Relaxed structures from a DFT study of the etch step *TiCl2 + *O + HF(g) + H2O(g) → *TiCl2-F + *O-H + H2O(g) (HF splitting its H-F bond over TiCl2 and O, with H2O as the proton's relay) on chlorinated rutile TiO2(110), with 2.6 terminal Cl and 2.6 bridging Cl per nm²

They can include metastable forms and reference structures, such as a clean host or a free molecule. Learned potentials proposed many of the starting structures, and made any amorphous part.

A slab (Cl6FH15O76Ti36), relaxed in r2SCAN+rVV10 with the first 54 atoms held:
134
Lattice="10.9719 0 0 3.3121 10.4601 0 0 0 27.5" pbc="T T F"
H 0.694 0.504 6
H 3.074 2.247 6
H 5.455 3.991 6
H 7.835 5.734 6
H 10.216 7.477 6
H 12.597 9.221 6
H 6.2 1.511 6.433
O 2.484 1.582 6.391
O 4.865 3.325 6.391
H 8.581 3.255 6.433
H 10.962 4.998 6.433
O 7.245 5.068 6.391
H 2.371 6.741 6.433
O 9.626 6.812 6.391
H 4.751 8.485 6.433
O 12.007 8.555 6.391
H 7.132 10.228 6.433
O 3.415 10.299 6.391
O 6.676 0.872 7.001
O 9.057 2.615 7.001
O 11.438 4.358 7.001
O 2.846 6.102 7.001
O 5.227 7.845 7.001
O 7.608 9.588 7.001
Ti 0 0 8.27
Ti 5.486 0 8.27
O 9.032 0.152 8.27
O 4.321 1.591 8.27
Ti 2.381 1.743 8.27
Ti 7.867 1.743 8.27
O 11.413 1.895 8.27
O 6.701 3.335 8.27
Ti 4.761 3.487 8.27
Ti 10.247 3.487 8.27
O 2.821 3.639 8.27
O 9.082 5.078 8.27
Ti 1.656 5.23 8.27
Ti 7.142 5.23 8.27
O 5.202 5.382 8.27
O 11.463 6.821 8.27
Ti 4.037 6.973 8.27
Ti 9.523 6.973 8.27
O 7.583 7.125 8.27
O 2.871 8.565 8.27
Ti 6.417 8.717 8.27
Ti 11.903 8.717 8.27
O 9.963 8.869 8.27
O 5.252 10.308 8.27
O 6.676 0.872 9.538
O 9.057 2.615 9.538
O 11.438 4.358 9.538
O 2.846 6.102 9.538
O 5.227 7.845 9.538
O 7.608 9.588 9.538
O 0.029 -0.001 10.279
O 2.403 1.735 10.307
O 4.765 3.455 10.289
O 7.165 5.218 10.273
O 9.556 6.976 10.283
O 11.915 8.707 10.29
Ti 8.364 6.118 11.448
Ti 13.136 9.593 11.445
O 8.626 0.714 11.53
Ti 1.265 0.9 11.518
O 10.998 2.454 11.539
Ti 9.071 2.627 11.549
O 7.138 2.754 11.539
O 2.417 4.198 11.53
Ti 5.905 4.303 11.461
O 9.505 4.493 11.535
O 4.805 5.945 11.519
O 11.895 6.248 11.533
O 7.185 7.686 11.522
O 3.301 7.988 11.538
O 9.564 9.437 11.542
Ti 7.615 9.587 11.528
O 5.687 9.729 11.543
Ti 6.699 0.849 11.56
O 4.763 1.007 11.562
Ti 11.468 4.342 11.582
Ti 2.868 6.093 11.555
Ti 10.734 7.815 11.574
Ti 3.597 2.612 11.69
Ti 5.24 7.833 11.65
O 4.798 3.496 12.822
O 7.17 5.22 12.768
O 9.53 6.959 12.815
O 11.919 8.723 12.814
O 14.279 10.452 12.806
O 2.395 1.722 12.855
O 11.466 4.357 13.49
O 2.869 6.074 13.487
O 5.244 7.832 13.539
O 7.601 9.562 13.502
O 6.705 0.884 13.565
O 9.063 2.596 13.562
Ti 7.16 5.219 14.537
Ti 7.886 1.743 14.669
Ti 11.901 8.737 14.671
Ti 3.356 10.426 14.671
O 9.035 0.143 14.835
O 11.434 1.882 14.797
O 6.752 3.342 14.841
Ti 10.425 3.554 14.837
O 9.079 5.065 14.823
O 5.263 5.389 14.786
O 11.466 6.834 14.788
Ti 3.939 6.892 14.798
Ti 9.548 6.933 14.823
O 7.581 7.075 14.83
O 2.868 8.554 14.779
Ti 6.481 8.723 14.823
O 9.977 8.858 14.773
O 5.236 10.275 14.821
O 4.356 1.603 14.851
Ti 2.415 1.756 14.938
O 2.867 3.606 14.852
Ti 8.699 10.376 14.866
Ti 4.803 3.511 15.026
Ti 1.687 5.244 14.95
O 11.479 4.364 16.02
O 2.864 6.105 16.009
O 7.597 9.555 15.994
Cl 6.674 0.786 16.64
Cl 9.103 2.662 16.655
Cl 5.242 7.806 16.657
F 11.86 8.617 16.794
O 14.191 10.437 16.806
H 10.116 0.491 17.111
H 11.072 8.062 17.079
H 0.699 0.418 17.19
Cl 2.354 1.642 17.224
Cl 4.911 3.702 17.23
Cl 9.6 7.032 17.199

A slab (Cl6FH15O76Ti36), relaxed in r2SCAN+rVV10 with the first 54 atoms held:
134
Lattice="10.9719 0 0 3.3121 10.4601 0 0 0 27.5" pbc="T T F"
H 0.694 0.504 6
H 3.074 2.247 6
H 5.455 3.991 6
H 7.835 5.734 6
H 10.216 7.477 6
H 12.597 9.221 6
H 6.2 1.511 6.433
O 2.484 1.582 6.391
O 4.865 3.325 6.391
H 8.581 3.255 6.433
H 10.962 4.998 6.433
O 7.245 5.068 6.391
H 2.371 6.741 6.433
O 9.626 6.812 6.391
H 4.751 8.485 6.433
O 12.007 8.555 6.391
H 7.132 10.228 6.433
O 3.415 10.299 6.391
O 6.676 0.872 7.001
O 9.057 2.615 7.001
O 11.438 4.358 7.001
O 2.846 6.102 7.001
O 5.227 7.845 7.001
O 7.608 9.588 7.001
Ti 0 0 8.27
Ti 5.486 0 8.27
O 9.032 0.152 8.27
O 4.321 1.591 8.27
Ti 2.381 1.743 8.27
Ti 7.867 1.743 8.27
O 11.413 1.895 8.27
O 6.701 3.335 8.27
Ti 4.761 3.487 8.27
Ti 10.247 3.487 8.27
O 2.821 3.639 8.27
O 9.082 5.078 8.27
Ti 1.656 5.23 8.27
Ti 7.142 5.23 8.27
O 5.202 5.382 8.27
O 11.463 6.821 8.27
Ti 4.037 6.973 8.27
Ti 9.523 6.973 8.27
O 7.583 7.125 8.27
O 2.871 8.565 8.27
Ti 6.417 8.717 8.27
Ti 11.903 8.717 8.27
O 9.963 8.869 8.27
O 5.252 10.308 8.27
O 6.676 0.872 9.538
O 9.057 2.615 9.538
O 11.438 4.358 9.538
O 2.846 6.102 9.538
O 5.227 7.845 9.538
O 7.608 9.588 9.538
O 2.405 1.733 10.302
O 4.766 3.455 10.289
O 7.165 5.217 10.273
O 9.557 6.976 10.286
O 11.916 8.706 10.289
O 3.34 10.456 10.279
Ti 8.373 6.124 11.449
Ti 13.106 9.57 11.435
O 8.627 0.713 11.535
Ti 1.255 0.895 11.485
O 10.999 2.45 11.537
Ti 9.07 2.622 11.546
O 7.137 2.753 11.54
O 2.418 4.198 11.528
Ti 5.912 4.309 11.46
O 9.505 4.491 11.538
O 4.804 5.944 11.516
Ti 2.861 6.093 11.547
O 11.896 6.245 11.537
O 7.182 7.687 11.521
O 3.302 7.987 11.535
O 9.567 9.439 11.543
Ti 7.613 9.587 11.528
O 5.69 9.731 11.547
Ti 6.697 0.848 11.571
O 4.762 1.008 11.562
Ti 11.464 4.343 11.589
Ti 5.24 7.828 11.643
Ti 10.715 7.808 11.624
Ti 3.607 2.623 11.682
O 4.795 3.495 12.821
O 7.161 5.22 12.767
O 9.52 6.966 12.816
O 11.928 8.715 12.821
O 3.316 10.45 12.799
O 2.394 1.73 12.85
O 11.468 4.351 13.491
O 2.871 6.073 13.488
O 5.239 7.826 13.537
O 7.625 9.561 13.504
O 6.703 0.882 13.574
O 9.06 2.599 13.56
Ti 7.155 5.231 14.533
Ti 3.348 10.428 14.624
Ti 7.891 1.756 14.678
Ti 11.89 8.754 14.712
O 9.046 0.146 14.813
O 11.434 1.88 14.787
O 6.742 3.344 14.849
Ti 10.416 3.549 14.848
O 9.073 5.061 14.809
O 5.252 5.386 14.803
O 11.45 6.821 14.781
Ti 3.944 6.892 14.782
O 7.573 7.075 14.818
O 2.886 8.568 14.795
Ti 6.481 8.737 14.807
O 9.994 8.857 14.831
O 5.254 10.281 14.774
O 4.351 1.601 14.864
Ti 2.407 1.757 14.86
O 2.864 3.609 14.858
Ti 1.678 5.247 14.945
Ti 9.548 6.917 14.913
Ti 8.703 10.386 14.886
Ti 4.802 3.507 15.043
O 11.476 4.369 16.022
O 2.834 6.145 16.013
O 7.593 9.554 15.996
Cl 9.11 2.652 16.63
Cl 6.685 0.784 16.651
Cl 5.243 7.812 16.653
F 0.042 -0.001 16.764
O 12.052 8.573 16.829
H 0.822 0.557 17.068
H 12.836 8.067 17.09
Cl 2.262 1.594 17.217
Cl 4.874 3.675 17.249
Cl 9.5 6.943 17.211
H 11.273 8.103 17.205

A slab (Cl6FH15O76Ti36), relaxed in r2SCAN+rVV10 with the first 54 atoms held:
134
Lattice="10.9719 0 0 3.3121 10.4601 0 0 0 27.5" pbc="T T F"
H 0.694 0.504 6
H 3.074 2.247 6
H 5.455 3.991 6
H 7.835 5.734 6
H 10.216 7.477 6
H 12.597 9.221 6
H 6.2 1.511 6.433
O 2.484 1.582 6.391
O 4.865 3.325 6.391
H 8.581 3.255 6.433
H 10.962 4.998 6.433
O 7.245 5.068 6.391
H 2.371 6.741 6.433
O 9.626 6.812 6.391
H 4.751 8.485 6.433
O 12.007 8.555 6.391
H 7.132 10.228 6.433
O 3.415 10.299 6.391
O 6.676 0.872 7.001
O 9.057 2.615 7.001
O 11.438 4.358 7.001
O 2.846 6.102 7.001
O 5.227 7.845 7.001
O 7.608 9.588 7.001
Ti 0 0 8.27
Ti 5.486 0 8.27
O 9.032 0.152 8.27
O 4.321 1.591 8.27
Ti 2.381 1.743 8.27
Ti 7.867 1.743 8.27
O 11.413 1.895 8.27
O 6.701 3.335 8.27
Ti 4.761 3.487 8.27
Ti 10.247 3.487 8.27
O 2.821 3.639 8.27
O 9.082 5.078 8.27
Ti 1.656 5.23 8.27
Ti 7.142 5.23 8.27
O 5.202 5.382 8.27
O 11.463 6.821 8.27
Ti 4.037 6.973 8.27
Ti 9.523 6.973 8.27
O 7.583 7.125 8.27
O 2.871 8.565 8.27
Ti 6.417 8.717 8.27
Ti 11.903 8.717 8.27
O 9.963 8.869 8.27
O 5.252 10.308 8.27
O 6.676 0.872 9.538
O 9.057 2.615 9.538
O 11.438 4.358 9.538
O 2.846 6.102 9.538
O 5.227 7.845 9.538
O 7.608 9.588 9.538
O 0.043 0 10.261
O 2.422 1.738 10.287
O 4.785 3.473 10.31
O 7.162 5.222 10.314
O 9.526 6.953 10.29
O 11.909 8.694 10.26
Ti 13.108 9.569 11.356
O 8.63 0.703 11.498
Ti 1.295 0.923 11.473
Ti 6.697 0.851 11.548
O 11.009 2.449 11.517
Ti 9.08 2.613 11.534
O 7.137 2.743 11.547
O 2.418 4.2 11.527
O 4.797 5.949 11.545
O 11.897 6.245 11.53
Ti 10.632 7.76 11.517
O 3.301 7.992 11.533
O 9.564 9.437 11.532
Ti 7.612 9.584 11.528
O 5.687 9.732 11.55
O 4.764 1.009 11.567
Ti 3.674 2.674 11.613
Ti 5.997 4.365 11.576
Ti 11.471 4.353 11.552
O 9.514 4.486 11.551
Ti 2.862 6.102 11.569
Ti 8.312 6.063 11.649
O 7.179 7.695 11.556
Ti 5.247 7.825 11.662
O 2.377 1.725 12.842
O 9.551 6.982 12.829
O 11.94 8.737 12.767
O 14.272 10.445 12.759
O 4.775 3.486 12.856
O 7.161 5.209 12.856
O 9.065 2.577 13.511
O 11.473 4.355 13.482
O 2.86 6.083 13.512
O 7.624 9.572 13.517
O 6.735 0.871 13.564
O 5.238 7.818 13.564
Ti 11.917 8.731 14.539
Ti 3.341 10.428 14.527
Ti 7.883 1.752 14.655
Ti 2.366 1.747 14.784
O 11.386 1.841 14.825
O 6.725 3.294 14.85
O 2.81 3.581 14.825
Ti 10.37 3.6 14.752
O 9.13 5.097 14.803
Ti 3.948 6.863 14.826
O 11.511 6.865 14.811
Ti 6.479 8.728 14.823
O 10.019 8.895 14.79
O 5.227 10.259 14.767
O 9.077 0.138 14.898
O 4.315 1.567 14.854
O 5.244 5.371 14.854
O 7.614 7.112 14.86
O 2.863 8.572 14.87
Ti 8.692 10.388 14.879
Ti 4.774 3.481 14.998
Ti 1.671 5.229 14.981
Ti 7.182 5.225 14.99
Ti 9.575 7.002 14.996
O 11.426 4.312 16.013
O 2.858 6.072 16.036
O 7.613 9.568 16.008
F 9.136 2.647 16.074
Cl 6.788 0.85 16.654
Cl 5.205 7.886 16.671
Cl 2.155 1.472 17.238
Cl 4.645 3.518 17.204
Cl 7.311 5.125 17.205
Cl 9.766 7.158 17.213
H 9.937 2.422 17.333
H 11.557 1.993 17.718
O 10.563 2.225 18.099
H 10.231 1.453 18.578

A slab (Cl6FH13O75Ti36), relaxed in r2SCAN+rVV10 with the first 54 atoms held:
131
Lattice="10.9719 0 0 3.3121 10.4601 0 0 0 27.5" pbc="T T F"
H 0.694 0.504 6
H 3.074 2.247 6
H 5.455 3.991 6
H 7.835 5.734 6
H 10.216 7.477 6
H 12.597 9.221 6
H 6.2 1.511 6.433
O 2.484 1.582 6.391
O 4.865 3.325 6.391
H 8.581 3.255 6.433
H 10.962 4.998 6.433
O 7.245 5.068 6.391
H 2.371 6.741 6.433
O 9.626 6.812 6.391
H 4.751 8.485 6.433
O 12.007 8.555 6.391
H 7.132 10.228 6.433
O 3.415 10.299 6.391
O 6.676 0.872 7.001
O 9.057 2.615 7.001
O 11.438 4.358 7.001
O 2.846 6.102 7.001
O 5.227 7.845 7.001
O 7.608 9.588 7.001
Ti 0 0 8.27
Ti 5.486 0 8.27
O 9.032 0.152 8.27
O 4.321 1.591 8.27
Ti 2.381 1.743 8.27
Ti 7.867 1.743 8.27
O 11.413 1.895 8.27
O 6.701 3.335 8.27
Ti 4.761 3.487 8.27
Ti 10.247 3.487 8.27
O 2.821 3.639 8.27
O 9.082 5.078 8.27
Ti 1.656 5.23 8.27
Ti 7.142 5.23 8.27
O 5.202 5.382 8.27
O 11.463 6.821 8.27
Ti 4.037 6.973 8.27
Ti 9.523 6.973 8.27
O 7.583 7.125 8.27
O 2.871 8.565 8.27
Ti 6.417 8.717 8.27
Ti 11.903 8.717 8.27
O 9.963 8.869 8.27
O 5.252 10.308 8.27
O 6.676 0.872 9.538
O 9.057 2.615 9.538
O 11.438 4.358 9.538
O 2.846 6.102 9.538
O 5.227 7.845 9.538
O 7.608 9.588 9.538
O 2.428 1.739 10.287
O 4.785 3.469 10.313
O 7.164 5.219 10.312
O 9.527 6.949 10.287
O 11.911 8.682 10.262
O 3.361 10.453 10.261
Ti 13.123 9.567 11.335
O 8.634 0.697 11.482
Ti 1.319 0.947 11.496
O 11.009 2.445 11.508
Ti 9.093 2.6 11.523
O 2.419 4.203 11.535
Ti 5.98 4.337 11.531
O 4.799 5.951 11.539
O 11.896 6.243 11.549
Ti 10.622 7.754 11.5
O 3.302 7.992 11.536
O 9.568 9.431 11.522
Ti 7.612 9.578 11.517
Ti 6.702 0.845 11.551
O 4.774 1.006 11.578
O 7.138 2.739 11.556
Ti 11.457 4.359 11.595
O 9.513 4.482 11.557
Ti 2.869 6.081 11.552
O 7.18 7.694 11.553
O 5.691 9.73 11.558
Ti 3.647 2.647 11.671
Ti 8.295 6.049 11.667
Ti 5.241 7.825 11.652
O 2.385 1.726 12.831
O 9.548 6.982 12.834
O 11.942 8.755 12.775
O 14.25 10.445 12.777
O 4.777 3.498 12.86
O 7.159 5.211 12.857
O 9.083 2.542 13.497
O 11.459 4.304 13.504
O 2.872 6.08 13.505
O 7.659 9.554 13.512
O 6.77 0.845 13.566
O 5.24 7.824 13.565
Ti 11.919 8.601 14.521
Ti 3.452 10.391 14.52
Ti 7.83 1.878 14.634
O 5.273 10.25 14.726
O 4.35 1.569 14.842
O 11.398 1.8 14.835
O 6.707 3.322 14.811
O 2.814 3.563 14.819
O 9.135 5.076 14.814
O 5.245 5.384 14.845
O 11.517 6.815 14.753
Ti 3.962 6.851 14.817
O 7.635 7.105 14.844
Ti 6.534 8.689 14.804
O 10.062 8.882 14.814
Ti 10.395 3.517 14.857
O 2.855 8.585 14.881
Ti 8.74 10.362 14.87
Ti 2.41 1.696 14.982
Ti 4.73 3.491 14.979
Ti 1.7 5.177 14.957
Ti 7.175 5.233 14.98
Ti 9.574 6.932 14.979
O 9.083 0.14 15.12
F 9.09 2.624 16.018
O 11.458 4.316 16.031
O 2.854 6.066 16.017
O 7.637 9.554 15.993
H 8.986 0.207 16.086
Cl 5.217 7.899 16.649
Cl 6.762 0.892 16.657
Cl 2.217 1.462 17.187
Cl 4.653 3.538 17.183
Cl 7.294 5.141 17.182
Cl 9.805 7.112 17.185
